Relaxed structures: Pmmn CuTe(001) on Pm-3m ScPt(110)

12 cells of CuTe(001) on 10 of ScPt(110), with [100] along [1-10]; the film is strained by +3.0% and −3.1% in the plane and −0.4% along its normal. The learned potential PET-MAD placed the film on the substrate, for up to three pairs of terminations. DFT then relaxed up to 6 Å on each side of the interface, with the rest of the substrate held and the rest of the film rigid, and the same atoms of each slab alone.

The interface (48 Cu, 50 Pt, 50 Sc and 48 Te atoms), relaxed in r2SCAN+rVV10:
196
Lattice="0 9.2831 0 -16.4103 0 0 0 0 35.84" pbc="T T F"
Sc -16.407 4.632 6.642
Sc -13.125 4.632 6.642
Sc -9.843 4.632 6.642
Sc -6.561 4.632 6.642
Sc -3.279 4.632 6.642
Sc -16.407 9.274 6.642
Sc -13.125 9.274 6.642
Sc -9.843 9.274 6.642
Sc -6.561 9.274 6.642
Sc -3.279 9.274 6.642
Pt -14.769 2.309 6.899
Pt -11.487 2.309 6.899
Pt -8.205 2.309 6.899
Pt -4.923 2.309 6.899
Pt -1.641 2.309 6.899
Pt -14.769 6.95 6.899
Pt -11.487 6.95 6.899
Pt -8.205 6.95 6.899
Pt -4.923 6.95 6.899
Pt -1.641 6.95 6.899
Pt -14.773 4.631 8.943
Pt -11.491 4.631 8.943
Pt -8.209 4.631 8.943
Pt -4.927 4.631 8.943
Pt -1.645 4.631 8.943
Pt -14.773 9.273 8.943
Pt -11.491 9.273 8.943
Pt -8.209 9.273 8.943
Pt -4.927 9.273 8.943
Pt -1.645 9.273 8.943
Sc -13.129 2.311 8.988
Sc -9.847 2.311 8.988
Sc -6.564 2.311 8.988
Sc -3.282 2.311 8.988
Sc 0 2.311 8.988
Sc -13.129 6.952 8.988
Sc -9.847 6.952 8.988
Sc -6.564 6.952 8.988
Sc -3.282 6.952 8.988
Sc 0 6.952 8.988
Sc -13.128 0 11.277
Sc -9.846 0 11.277
Sc -6.564 0 11.277
Sc -3.282 0 11.277
Sc 0 0 11.277
Pt -14.769 2.321 11.277
Pt -11.487 2.321 11.277
Pt -8.205 2.321 11.277
Pt -4.923 2.321 11.277
Pt -1.641 2.321 11.277
Sc -13.128 4.641 11.277
Sc -9.846 4.641 11.277
Sc -6.564 4.641 11.277
Sc -3.282 4.641 11.277
Sc 0 4.641 11.277
Pt -14.769 6.962 11.277
Pt -11.487 6.962 11.277
Pt -8.205 6.962 11.277
Pt -4.923 6.962 11.277
Pt -1.641 6.962 11.277
Sc -13.103 2.313 13.543
Sc -3.316 2.321 13.549
Sc -0.01 2.311 13.538
Sc -13.104 6.971 13.542
Sc -3.317 6.964 13.549
Sc -0.01 6.974 13.538
Pt -14.765 0 13.577
Pt -1.657 -0.001 13.597
Sc -9.82 2.326 13.557
Sc -6.576 2.331 13.562
Pt -14.766 4.644 13.556
Pt -1.651 4.645 13.584
Sc -9.819 6.958 13.558
Sc -6.576 6.955 13.562
Pt -11.468 9.28 13.64
Pt -8.203 0 13.736
Pt -4.939 0 13.694
Pt -11.469 4.645 13.656
Pt -4.951 4.645 13.748
Pt -8.195 4.644 13.799
Pt -14.759 2.318 15.582
Pt -11.445 2.294 15.63
Pt -1.672 2.31 15.598
Pt -14.761 6.967 15.584
Pt -11.45 6.987 15.634
Pt -1.669 6.976 15.601
Pt -8.19 2.306 15.668
Pt -4.963 2.297 15.656
Pt -8.187 6.983 15.671
Pt -4.963 6.992 15.659
Sc -16.403 4.642 15.882
Sc -13.152 4.642 15.903
Sc -16.403 0.002 15.959
Sc -13.154 0.001 15.978
Sc -3.245 4.643 15.958
Sc -3.252 9.282 16.015
Sc -6.556 0.004 16.105
Sc -9.886 4.642 16.052
Sc -6.545 4.641 16.148
Sc -9.871 9.282 16.068
Te -8.404 1.508 18.401
Te -4.338 1.525 18.417
Te -12.487 7.655 18.443
Te -8.406 7.688 18.408
Te -4.333 7.675 18.414
Te -12.488 1.538 18.464
Te -0.219 1.538 18.506
Te -0.218 7.644 18.476
Te -8.41 4.6 18.62
Te -4.339 4.6 18.636
Te -12.507 4.592 18.688
Te -0.218 4.584 18.723
Cu -10.465 1.315 20.15
Cu -6.362 1.303 20.129
Cu -10.464 7.875 20.142
Cu -6.363 7.887 20.126
Cu -14.565 1.339 20.169
Cu -2.264 1.326 20.162
Cu -10.457 4.592 20.249
Cu -6.37 4.593 20.232
Cu -14.565 7.835 20.157
Cu -2.261 7.852 20.152
Cu -14.564 4.609 20.287
Cu -2.284 4.604 20.264
Cu -8.416 2.81 20.783
Cu -4.307 2.802 20.803
Cu -12.526 6.404 20.845
Cu -8.417 6.368 20.784
Cu -4.306 6.386 20.805
Cu -12.529 9.226 20.842
Cu -0.202 9.22 20.838
Cu -12.525 2.787 20.855
Cu -0.203 2.777 20.89
Cu -0.203 6.417 20.878
Cu -8.418 9.241 20.884
Cu -4.301 9.23 20.861
Te -10.449 3.029 22.344
Te -6.367 3.029 22.323
Te -10.453 6.16 22.343
Te -6.367 6.161 22.323
Te -14.559 3.032 22.39
Te -2.28 3.031 22.363
Te -14.56 6.159 22.391
Te -2.276 6.158 22.365
Te -10.477 9.233 22.445
Te -6.357 9.235 22.437
Te -2.253 9.233 22.447
Te -14.569 9.233 22.45
Te -12.516 1.498 25.547
Te -8.414 1.498 25.547
Te -4.311 1.498 25.547
Te -0.208 1.498 25.547
Te -12.516 4.592 25.547
Te -8.414 4.592 25.547
Te -4.311 4.592 25.547
Te -0.208 4.592 25.547
Te -12.516 7.686 25.547
Te -8.414 7.686 25.547
Te -4.311 7.686 25.547
Te -0.208 7.686 25.547
Cu -14.563 1.509 27.148
Cu -10.461 1.509 27.148
Cu -6.358 1.509 27.148
Cu -2.256 1.509 27.148
Cu -14.563 4.604 27.148
Cu -10.461 4.604 27.148
Cu -6.358 4.604 27.148
Cu -2.256 4.604 27.148
Cu -14.563 7.698 27.148
Cu -10.461 7.698 27.148
Cu -6.358 7.698 27.148
Cu -2.256 7.698 27.148
Cu -12.517 3.049 27.77
Cu -8.415 3.049 27.77
Cu -4.312 3.049 27.77
Cu -0.21 3.049 27.77
Cu -12.517 6.143 27.77
Cu -8.415 6.143 27.77
Cu -4.312 6.143 27.77
Cu -0.21 6.143 27.77
Cu -12.517 9.238 27.77
Cu -8.415 9.238 27.77
Cu -4.312 9.238 27.77
Cu -0.21 9.238 27.77
Te -14.573 3.042 29.381
Te -10.47 3.042 29.381
Te -6.367 3.042 29.381
Te -2.265 3.042 29.381
Te -14.573 6.136 29.381
Te -10.47 6.136 29.381
Te -6.367 6.136 29.381
Te -2.265 6.136 29.381
Te -14.573 9.23 29.381
Te -10.47 9.23 29.381
Te -6.367 9.23 29.381
Te -2.265 9.23 29.381

The strained slab of Pmmn CuTe(001) alone (48 Cu and 48 Te atoms), relaxed in r2SCAN+rVV10:
96
Lattice="0 9.2831 0 -16.4103 0 0 0 0 24" pbc="T T F"
Te -12.526 1.486 6.647
Te -8.423 1.485 6.646
Te -4.319 1.484 6.642
Te -0.215 1.488 6.644
Te -12.523 4.581 6.65
Te -8.422 4.58 6.65
Te -4.32 4.58 6.649
Te -0.216 4.581 6.647
Te -12.526 7.675 6.645
Te -8.42 7.675 6.644
Te -4.318 7.675 6.649
Te -0.219 7.676 6.648
Cu -14.574 1.487 8.26
Cu -10.472 1.486 8.259
Cu -6.367 1.489 8.256
Cu -2.262 1.498 8.256
Cu -14.572 4.589 8.259
Cu -10.469 4.587 8.262
Cu -6.368 4.578 8.261
Cu -2.265 4.582 8.261
Cu -14.575 7.682 8.259
Cu -10.469 7.684 8.256
Cu -6.365 7.69 8.259
Cu -2.266 7.679 8.264
Cu -12.522 3.034 8.88
Cu -8.42 3.027 8.879
Cu -4.316 3.026 8.881
Cu -0.212 3.038 8.879
Cu -12.523 6.144 8.88
Cu -8.416 6.145 8.877
Cu -4.319 6.133 8.877
Cu -0.215 6.13 8.88
Cu -12.522 9.222 8.881
Cu -8.421 9.226 8.88
Cu -0.215 9.235 8.879
Cu -4.318 9.254 8.877
Te -14.574 3.035 10.48
Te -10.474 3.033 10.48
Te -6.372 3.035 10.481
Te -2.267 3.036 10.481
Te -14.576 6.128 10.482
Te -10.473 6.129 10.479
Te -6.37 6.13 10.479
Te -2.27 6.129 10.481
Te -14.577 9.223 10.481
Te -10.472 9.221 10.483
Te -6.37 9.223 10.482
Te -2.269 9.223 10.48
Te -12.524 1.488 13.523
Te -8.421 1.488 13.523
Te -4.319 1.488 13.523
Te -0.216 1.488 13.523
Te -12.524 4.582 13.523
Te -8.421 4.582 13.523
Te -4.319 4.582 13.523
Te -0.216 4.582 13.523
Te -12.524 7.676 13.523
Te -8.421 7.676 13.523
Te -4.319 7.676 13.523
Te -0.216 7.676 13.523
Cu -14.571 1.499 15.124
Cu -10.468 1.499 15.124
Cu -6.366 1.499 15.124
Cu -2.263 1.499 15.124
Cu -14.571 4.594 15.124
Cu -10.468 4.594 15.124
Cu -6.366 4.594 15.124
Cu -2.263 4.594 15.124
Cu -14.571 7.688 15.124
Cu -10.468 7.688 15.124
Cu -6.366 7.688 15.124
Cu -2.263 7.688 15.124
Cu -12.525 3.039 15.746
Cu -8.422 3.039 15.746
Cu -4.32 3.039 15.746
Cu -0.217 3.039 15.746
Cu -12.525 6.133 15.746
Cu -8.422 6.133 15.746
Cu -4.32 6.133 15.746
Cu -0.217 6.133 15.746
Cu -12.525 9.228 15.746
Cu -8.422 9.228 15.746
Cu -4.32 9.228 15.746
Cu -0.217 9.228 15.746
Te -14.58 3.032 17.358
Te -10.478 3.032 17.358
Te -6.375 3.032 17.358
Te -2.272 3.032 17.358
Te -14.58 6.126 17.358
Te -10.478 6.126 17.358
Te -6.375 6.126 17.358
Te -2.272 6.126 17.358
Te -14.58 9.22 17.358
Te -10.478 9.22 17.358
Te -6.375 9.22 17.358
Te -2.272 9.22 17.358
